Relaxed structures from a DFT study of C2H6 adsorbed on α-cristobalite SiO2(101) with 2.4 OSiMe3 and 2.4 OH per nm²

They can include metastable forms and reference structures, such as a clean host or a free molecule. Learned potentials proposed many of the starting structures, and made any amorphous part.

A slab (C14H54O64Si36), relaxed in r2SCAN+rVV10 with the first 40 atoms held:
168
Lattice="12.8567 0 0 -2.0524 12.6918 0 0 0 33" pbc="T T F"
H 7.08 2.814 5
H 3.353 5.987 5
H -0.375 9.16 5
H 8.755 12.333 5
H 1.73 0.184 5.474
H 10.859 3.357 5.474
H 7.132 6.53 5.474
H 3.405 9.703 5.474
O 5.86 1.102 6.332
O 2.133 4.275 6.332
O 11.262 7.448 6.332
O 7.535 10.621 6.332
Si 6.589 2.542 6.355
Si 2.862 5.715 6.355
Si -0.866 8.888 6.355
Si 8.264 12.061 6.355
Si 2.254 0.294 6.843
O 9.267 0.518 6.773
Si 11.383 3.467 6.843
O 5.539 3.691 6.773
Si 7.656 6.64 6.843
O 1.812 6.864 6.773
Si 3.929 9.813 6.843
O 10.941 10.037 6.773
O 0 2.816 6.898
O 9.129 5.989 6.898
O 5.402 9.162 6.898
O 1.675 12.335 6.898
Si 5.232 0.017 7.345
O 2.383 1.84 7.29
Si 1.505 3.19 7.345
O 11.512 5.013 7.29
Si 10.634 6.363 7.345
O 7.785 8.186 7.29
Si 6.907 9.536 7.345
O 4.058 11.358 7.29
O 7.806 2.577 7.414
O 4.078 5.75 7.414
O 0.351 8.923 7.414
O 9.48 12.096 7.414
Si 9.104 1.722 7.834
Si 5.377 4.892 7.846
Si 1.648 8.068 7.838
O 10.41 2.671 7.866
O 6.681 5.845 7.866
O 2.957 9.015 7.866
Si 10.778 11.235 7.855
O -0.774 12.191 7.865
O 5.274 0.635 8.837
O 1.522 3.803 8.85
O 10.675 7.004 8.827
O 6.935 10.153 8.845
O 8.883 1.122 9.309
O 5.183 4.295 9.333
O 1.429 7.477 9.32
O 10.593 10.639 9.346
O 9.607 5.076 10.22
O 2.107 11.417 10.242
Si 4.83 0.194 10.324
O 0.482 1.898 10.306
Si 10.247 6.56 10.317
O 5.866 8.233 10.258
Si 6.502 9.717 10.34
Si 1.121 3.38 10.359
O 11.094 0.574 10.657
O 7.377 3.767 10.734
O 3.633 6.921 10.668
Si 9.598 1.164 10.751
Si 5.866 4.327 10.797
Si 2.141 7.523 10.766
O -0.112 10.095 10.81
Si -1.619 10.673 10.832
O 3.729 1.231 10.885
O 9.137 7.577 10.897
O 5.395 10.733 10.937
O 0.022 4.393 10.979
O 6.106 0.242 11.309
Si 12.548 0.887 11.295
O 9.692 2.676 11.324
O 2.412 3.442 11.327
Si 8.877 4.069 11.259
O 11.532 6.611 11.287
Si 5.101 7.226 11.269
O 2.228 9.031 11.347
O 7.764 9.763 11.341
Si 1.396 10.418 11.306
O 5.922 5.84 11.381
O -1.549 12.188 11.402
O 8.721 0.252 11.738
O 5 3.394 11.782
O 1.277 6.609 11.765
O 10.337 9.761 11.815
Si 5.311 12.073 11.846
Si 3.638 2.524 11.85
Si -0.086 5.748 11.862
Si 8.993 8.862 11.877
O 12.445 1.486 12.8
O 8.918 4.673 12.763
O 5.04 7.83 12.774
O 1.464 11.025 12.807
H 12.08 2.369 12.914
H 8.451 5.495 12.935
H 4.649 8.7 12.9
H 0.997 11.844 13.003
O 3.394 2.021 13.357
O -0.312 5.408 13.417
O 8.72 8.346 13.367
O 5.134 11.701 13.399
H -0.026 8.517 13.5
H 7.654 2.142 13.621
H 5.965 1.749 13.947
H 11.135 8.182 13.86
H 3.873 5.008 14.13
H -0.727 12.647 14.239
H 9.874 0.365 14.299
H 6.815 6.057 14.314
C -0.711 8.125 14.259
H 6.38 9.883 14.301
H -1.593 11.121 14.297
C 6.976 1.699 14.356
H 0.967 3.708 14.382
H 2.222 6.844 14.554
H 5.254 4.047 14.658
Si 5.431 12.641 14.749
Si -0.201 6.408 14.754
Si 3.193 2.724 14.856
C 4.211 4.285 14.877
Si 8.051 8.124 14.867
C -0.987 11.809 14.891
H 0.834 2.07 15.016
H 8.381 5.624 15.04
C 1.378 3.011 15.112
C 7.559 6.339 15.066
H -0.65 8.8 15.115
C 6.526 9.163 15.105
C 7.254 12.658 15.143
H 7.016 2.331 15.248
H 5.635 8.535 15.155
H -0.069 11.283 15.161
C 1.553 6.534 15.361
H 7.661 11.676 15.387
H 10.522 5.581 15.691
H 12.252 0.123 15.842
H 1.937 5.608 15.785
H 3.369 11.813 15.802
H 4.178 4.781 15.851
H 3.362 0.541 16.006
H 9.49 0.623 15.999
C 11.557 5.624 16.034
H 7.066 6.23 16.038
H 6.603 9.718 16.041
H 9.642 9.654 15.961
H 1.186 3.409 16.112
H 1.602 7.304 16.138
C 9.307 8.63 16.143
C 4.413 11.89 16.111
C -1.738 12.297 16.123
H 4.874 1.439 16.16
C 3.79 1.535 16.153
H 11.883 4.598 16.223
H 10.185 7.988 16.16
H 4.761 10.884 16.347
H 0.92 0.298 16.711
H 10.847 11.467 16.778
H 11.581 6.164 16.983
H 4.452 12.485 17.026
H 3.479 1.884 17.141
H 8.848 8.601 17.136

A slab (C14H54O64Si36), relaxed in r2SCAN+rVV10 with the first 40 atoms held:
168
Lattice="12.8567 0 0 -2.0524 12.6918 0 0 0 33" pbc="T T F"
H 7.08 2.814 5
H 3.353 5.987 5
H -0.375 9.16 5
H 8.755 12.333 5
H 1.73 0.184 5.474
H 10.859 3.357 5.474
H 7.132 6.53 5.474
H 3.405 9.703 5.474
O 5.86 1.102 6.332
O 2.133 4.275 6.332
O 11.262 7.448 6.332
O 7.535 10.621 6.332
Si 6.589 2.542 6.355
Si 2.862 5.715 6.355
Si -0.866 8.888 6.355
Si 8.264 12.061 6.355
Si 2.254 0.294 6.843
O 9.267 0.518 6.773
Si 11.383 3.467 6.843
O 5.539 3.691 6.773
Si 7.656 6.64 6.843
O 1.812 6.864 6.773
Si 3.929 9.813 6.843
O 10.941 10.037 6.773
O 0 2.816 6.898
O 9.129 5.989 6.898
O 5.402 9.162 6.898
O 1.675 12.335 6.898
Si 5.232 0.017 7.345
O 2.383 1.84 7.29
Si 1.505 3.19 7.345
O 11.512 5.013 7.29
Si 10.634 6.363 7.345
O 7.785 8.186 7.29
Si 6.907 9.536 7.345
O 4.058 11.358 7.29
O 7.806 2.577 7.414
O 4.078 5.75 7.414
O 0.351 8.923 7.414
O 9.48 12.096 7.414
Si 9.104 1.722 7.835
Si 5.377 4.892 7.846
Si 1.648 8.068 7.839
O 10.411 2.671 7.866
O 6.681 5.845 7.866
O 2.957 9.015 7.866
Si 10.778 11.235 7.854
O -0.774 12.19 7.865
O 5.273 0.629 8.84
O 1.527 3.804 8.849
O 10.678 7 8.829
O 6.934 10.152 8.846
O 8.884 1.123 9.31
O 5.181 4.294 9.331
O 1.43 7.48 9.322
O 10.591 10.64 9.346
O 9.621 5.062 10.217
Si 4.845 0.178 10.329
O 0.507 1.877 10.287
Si 10.26 6.545 10.319
O 5.887 8.217 10.258
Si 6.513 9.705 10.341
O 2.133 11.395 10.252
Si 1.135 3.363 10.355
O 11.105 0.582 10.646
Si 9.606 1.159 10.749
O 7.383 3.766 10.717
O 3.642 6.926 10.655
Si 5.87 4.318 10.793
Si 2.144 7.512 10.766
O -0.105 10.097 10.794
Si -1.615 10.669 10.829
O 3.737 1.201 10.904
O 9.152 7.558 10.91
O 0.029 4.36 10.989
O 5.403 10.71 10.951
O 6.127 0.23 11.305
Si 12.56 0.886 11.287
O 9.686 2.667 11.336
O 2.429 3.423 11.319
Si 8.879 4.063 11.255
O 11.549 6.587 11.285
Si 5.108 7.218 11.267
O 7.783 9.754 11.331
Si 1.397 10.408 11.31
O 5.918 5.826 11.388
O 2.215 9.014 11.371
O -1.55 12.181 11.409
O 8.742 0.228 11.731
O 5.015 3.37 11.773
O 1.294 6.574 11.755
O 10.353 9.746 11.811
Si 5.327 12.058 11.849
Si 3.65 2.506 11.853
Si -0.073 5.721 11.863
Si 9.007 8.852 11.877
O 12.462 1.507 12.782
O 8.908 4.676 12.756
O 5.041 7.825 12.77
O 1.442 11.024 12.81
H 12.085 2.387 12.884
H 8.451 5.506 12.917
H 4.656 8.698 12.893
H 1.003 11.865 12.976
O 3.408 2.02 13.366
O -0.292 5.389 13.421
O 8.725 8.346 13.368
H -0.011 8.482 13.419
O 5.151 11.699 13.405
H 7.743 2.127 13.597
H 11.16 8.175 13.84
H 6.047 1.775 13.934
H 3.865 5.033 14.051
C -0.674 8.12 14.209
H -1.382 10.938 14.162
H 9.931 0.278 14.269
C 7.058 1.708 14.339
H 6.373 9.865 14.34
H -0.744 12.572 14.323
H 0.955 3.636 14.434
H 6.889 6.04 14.42
H 2.259 6.854 14.517
H 5.268 4.094 14.562
Si -0.164 6.414 14.738
Si 5.478 12.643 14.747
C 4.229 4.331 14.806
Si 3.24 2.752 14.856
Si 8.09 8.143 14.886
C -1.278 11.778 14.851
H -0.579 8.817 15.044
H 0.915 2.021 15.138
H 8.503 5.654 15.059
C 7.665 6.347 15.13
H 5.658 8.467 15.137
C 6.528 9.124 15.124
H 10.577 12.165 15.055
C 7.304 12.615 15.128
H 7.115 2.351 15.222
C 1.425 2.986 15.173
C 1.595 6.546 15.329
H 7.675 11.626 15.397
H 10.567 5.632 15.737
H 4.221 4.849 15.768
H 1.982 5.622 15.753
H 3.408 11.86 15.818
H 9.641 9.763 15.903
H 0.449 10.999 15.912
H 3.533 0.599 16.033
H 9.569 0.596 15.964
C 11.61 5.671 16.055
H 7.23 6.23 16.128
H 1.647 7.318 16.102
H 10.256 8.126 16.133
C 9.351 8.731 16.122
H 6.57 9.651 16.079
C -0.557 11.367 16.127
C 4.455 11.918 16.12
C 3.915 1.614 16.158
H 5.002 1.57 16.15
H 1.259 3.418 16.164
H 11.929 4.647 16.266
H 4.787 10.907 16.358
H -1.093 10.571 16.649
H -0.465 12.204 16.822
H 11.66 6.237 16.988
H 4.51 12.517 17.032
H 3.601 1.96 17.147
H 8.919 8.713 17.126

A slab (C14H54O64Si36), relaxed in r2SCAN+rVV10 with the first 40 atoms held:
168
Lattice="12.8567 0 0 -2.0524 12.6918 0 0 0 33" pbc="T T F"
H 7.08 2.814 5
H 3.353 5.987 5
H -0.375 9.16 5
H 8.755 12.333 5
H 1.73 0.184 5.474
H 10.859 3.357 5.474
H 7.132 6.53 5.474
H 3.405 9.703 5.474
O 5.86 1.102 6.332
O 2.133 4.275 6.332
O 11.262 7.448 6.332
O 7.535 10.621 6.332
Si 6.589 2.542 6.355
Si 2.862 5.715 6.355
Si -0.866 8.888 6.355
Si 8.264 12.061 6.355
Si 2.254 0.294 6.843
O 9.267 0.518 6.773
Si 11.383 3.467 6.843
O 5.539 3.691 6.773
Si 7.656 6.64 6.843
O 1.812 6.864 6.773
Si 3.929 9.813 6.843
O 10.941 10.037 6.773
O 0 2.816 6.898
O 9.129 5.989 6.898
O 5.402 9.162 6.898
O 1.675 12.335 6.898
Si 5.232 0.017 7.345
O 2.383 1.84 7.29
Si 1.505 3.19 7.345
O 11.512 5.013 7.29
Si 10.634 6.363 7.345
O 7.785 8.186 7.29
Si 6.907 9.536 7.345
O 4.058 11.358 7.29
O 7.806 2.577 7.414
O 4.078 5.75 7.414
O 0.351 8.923 7.414
O 9.48 12.096 7.414
Si 9.104 1.722 7.836
Si 5.377 4.892 7.845
Si 1.648 8.069 7.837
O 10.41 2.672 7.866
O 6.682 5.845 7.866
O 2.957 9.015 7.865
Si 10.778 11.235 7.855
O -0.774 12.191 7.865
O 5.278 0.635 8.837
O 10.677 7.002 8.827
O 6.944 10.153 8.844
O 1.515 3.801 8.853
O 8.888 1.123 9.313
O 5.179 4.294 9.33
O 1.427 7.477 9.317
O 10.596 10.639 9.347
O 9.639 5.061 10.229
O 5.897 8.214 10.248
O 2.126 11.401 10.23
Si 4.845 0.18 10.325
O 0.5 1.888 10.314
Si 10.268 6.549 10.32
Si 6.52 9.703 10.336
Si 1.137 3.372 10.367
O 3.649 6.925 10.633
O 11.103 0.581 10.661
O 7.39 3.773 10.701
Si 9.602 1.157 10.757
Si 5.877 4.321 10.788
Si 2.156 7.517 10.754
O -0.101 10.097 10.802
Si -1.611 10.669 10.831
O 3.741 1.205 10.903
O 9.156 7.558 10.91
O 5.405 10.708 10.934
O 0.04 4.371 11.02
O 6.124 0.221 11.306
Si 12.558 0.884 11.302
O 9.681 2.664 11.345
O 2.441 3.43 11.316
Si 8.88 4.065 11.258
O 11.562 6.605 11.277
Si 5.112 7.219 11.254
O 2.234 9.021 11.346
O 7.784 9.751 11.334
Si 1.408 10.412 11.297
O 5.922 5.828 11.384
O -1.546 12.181 11.409
O 8.736 0.225 11.737
O 5.029 3.369 11.77
O 1.31 6.588 11.753
O 10.353 9.75 11.813
Si 5.325 12.046 11.844
Si 3.661 2.511 11.851
Si -0.063 5.746 11.873
Si 9.009 8.851 11.878
O 12.458 1.483 12.808
O 8.892 4.674 12.76
O 5.03 7.83 12.755
O 1.48 11.028 12.795
H 12.084 2.362 12.919
H 8.465 5.522 12.91
H 4.651 8.707 12.872
H 1.013 11.846 12.99
O 3.424 2.032 13.367
O -0.289 5.461 13.44
O 8.729 8.338 13.368
H 0.028 8.572 13.385
O 5.147 11.658 13.393
H 7.719 2.078 13.648
H 11.213 8.255 13.848
H 6.013 1.726 13.935
H 3.994 5.027 14.085
C -0.613 8.211 14.194
H 1.401 0.045 14.25
H -1.504 11.201 14.313
H 9.887 0.18 14.358
C 7.013 1.65 14.365
H 1.053 3.792 14.366
H 2.339 6.89 14.362
H 6.368 9.823 14.397
H 5.352 4.03 14.608
H 7.024 5.982 14.576
Si -0.08 6.513 14.727
C 4.319 4.303 14.837
Si 5.418 12.579 14.761
Si 3.258 2.769 14.853
Si 8.144 8.154 14.908
C -0.912 11.902 14.907
H 0.888 2.174 15.039
H -0.505 8.92 15.019
C 1.452 3.104 15.111
H 8.697 5.696 15.092
H 5.692 8.351 15.088
C 6.53 9.047 15.146
C 7.832 6.346 15.22
C 1.71 6.639 15.22
H 0.008 11.389 15.195
C 7.228 12.552 15.209
H 7.05 2.278 15.26
H 7.584 11.573 15.53
H 2.1 5.729 15.671
H 3.307 11.793 15.743
H 12.301 0.203 15.824
H 4.313 4.811 15.805
H 9.661 9.876 15.809
H 10.699 5.806 15.882
H 1.817 7.447 15.95
H 9.467 0.564 16.026
H 3.383 0.612 16.061
H 1.271 3.531 16.101
C 11.762 5.821 16.124
H 10.32 8.273 16.129
C 9.399 8.853 16.091
H 6.514 9.521 16.13
C 4.346 11.823 16.077
C -1.684 12.395 16.123
H 4.921 1.472 16.169
C 3.84 1.597 16.172
H 12.067 4.795 16.34
H 7.481 6.228 16.25
H 4.657 10.798 16.281
H 0.955 0.413 16.71
H 10.904 11.569 16.785
H -0.965 6.409 17.036
H 4.385 12.383 17.014
H 8.979 8.885 17.1
H 3.552 1.983 17.155

A slab (C14H54O64Si36), relaxed in r2SCAN+rVV10 with the first 40 atoms held:
168
Lattice="12.8567 0 0 -2.0524 12.6918 0 0 0 33" pbc="T T F"
H 7.08 2.814 5
H 3.353 5.987 5
H -0.375 9.16 5
H 8.755 12.333 5
H 1.73 0.184 5.474
H 10.859 3.357 5.474
H 7.132 6.53 5.474
H 3.405 9.703 5.474
O 5.86 1.102 6.332
O 2.133 4.275 6.332
O 11.262 7.448 6.332
O 7.535 10.621 6.332
Si 6.589 2.542 6.355
Si 2.862 5.715 6.355
Si -0.866 8.888 6.355
Si 8.264 12.061 6.355
Si 2.254 0.294 6.843
O 9.267 0.518 6.773
Si 11.383 3.467 6.843
O 5.539 3.691 6.773
Si 7.656 6.64 6.843
O 1.812 6.864 6.773
Si 3.929 9.813 6.843
O 10.941 10.037 6.773
O 0 2.816 6.898
O 9.129 5.989 6.898
O 5.402 9.162 6.898
O 1.675 12.335 6.898
Si 5.232 0.017 7.345
O 2.383 1.84 7.29
Si 1.505 3.19 7.345
O 11.512 5.013 7.29
Si 10.634 6.363 7.345
O 7.785 8.186 7.29
Si 6.907 9.536 7.345
O 4.058 11.358 7.29
O 7.806 2.577 7.414
O 4.078 5.75 7.414
O 0.351 8.923 7.414
O 9.48 12.096 7.414
Si 9.104 1.724 7.832
Si 5.376 4.891 7.848
Si 1.647 8.068 7.841
O 10.412 2.671 7.866
O 6.681 5.844 7.866
O 2.957 9.014 7.866
Si 10.777 11.235 7.853
O -0.773 12.188 7.866
O 5.28 0.638 8.832
O 1.554 3.807 8.842
O 10.69 6.989 8.834
O 6.914 10.139 8.856
O 8.871 1.133 9.307
O 5.178 4.295 9.336
O 1.419 7.488 9.328
O 10.576 10.642 9.342
O 0.479 1.887 10.249
O 9.561 5.079 10.203
O 2.115 11.414 10.238
Si 4.829 0.197 10.315
Si 1.117 3.369 10.334
Si 10.231 6.548 10.317
O 5.834 8.242 10.292
Si 6.486 9.719 10.361
O 11.086 0.586 10.635
Si 9.594 1.18 10.743
O 3.595 6.931 10.707
O 7.348 3.76 10.771
Si 5.839 4.331 10.811
Si 2.1 7.528 10.789
O -0.122 10.107 10.778
Si -1.63 10.679 10.824
O 3.718 1.232 10.859
O 0.006 4.394 10.903
O 9.13 7.588 10.873
O 5.394 10.743 10.978
O 6.095 0.253 11.309
Si 12.545 0.897 11.261
O 9.685 2.692 11.323
O 2.373 3.42 11.346
Si 8.855 4.077 11.263
O 11.487 6.566 11.329
Si 5.068 7.231 11.298
Si 1.373 10.435 11.3
O 5.898 5.846 11.385
O 2.182 9.034 11.385
O 7.758 9.757 11.354
O -1.563 12.195 11.393
O 8.718 0.268 11.727
Si 3.613 2.508 11.848
O 4.957 3.405 11.792
O 1.228 6.609 11.779
O 10.339 9.76 11.81
Si -0.108 5.7 11.853
Si 8.998 8.858 11.871
Si 5.305 12.1 11.86
O 12.453 1.534 12.748
H 12.087 2.418 12.846
O 8.916 4.701 12.76
O 5.017 7.816 12.81
O 1.397 11.087 12.786
H 8.401 5.494 12.938
H 1.091 11.994 12.893
H 4.424 8.549 13.007
O 3.374 1.951 13.337
H 7.553 2.284 13.416
O -0.298 5.231 13.378
O 8.76 8.322 13.361
O 5.137 11.82 13.435
H -0.029 8.236 13.744
H 11.085 7.984 13.864
H 5.958 1.834 14.01
H 6.579 6.231 14.041
H 2.397 8.667 14.131
H 6.208 9.716 14.124
H 3.491 4.922 14.204
H 7.963 12.108 14.225
H 9.909 1.165 14.318
C 7.018 1.856 14.267
C -0.826 7.848 14.386
H 0.766 3.283 14.527
H 3.555 9.945 14.514
Si 7.673 0.157 14.668
H 4.991 4.129 14.685
C 9.542 0.238 14.765
Si -0.466 6.073 14.811
Si 7.996 8.126 14.82
Si 3.114 2.556 14.87
C 3.931 4.23 14.928
C 7.226 6.429 14.898
C 2.925 9.163 14.949
H 0.866 1.588 14.992
H 7.955 5.623 14.997
C 6.715 9.442 15.046
H 7.155 2.543 15.108
C 1.284 2.579 15.179
H 10.124 5.149 15.165
H 1.932 6.515 15.254
H -0.845 8.473 15.281
H 3.577 8.425 15.423
H 1.282 10.477 15.446
H 7.178 10.341 15.456
C 11.06 5.15 15.726
H 9.893 0.206 15.8
H 11.375 4.107 15.833
C 1.109 6.051 15.8
H 6.585 6.384 15.783
H 5.955 9.107 15.756
H 3.617 0.355 15.876
H 3.853 4.693 15.914
C 1.938 9.76 15.942
C 3.886 1.391 16.095
H 4.972 1.462 16.114
H 1.416 5.05 16.094
H 9.737 9.293 16.128
H 3.807 12.016 16.121
H 1.069 2.845 16.217
H 9.98 7.546 16.232
C 9.227 8.33 16.201
C 4.876 12.193 16.241
H 1.31 8.988 16.387
H 5.339 11.257 16.55
H 10.873 5.542 16.728
H 0.953 6.632 16.713
H 2.453 10.273 16.756
H 7.057 0.224 17.051
H 3.52 1.618 17.101
H 8.686 8.313 17.152
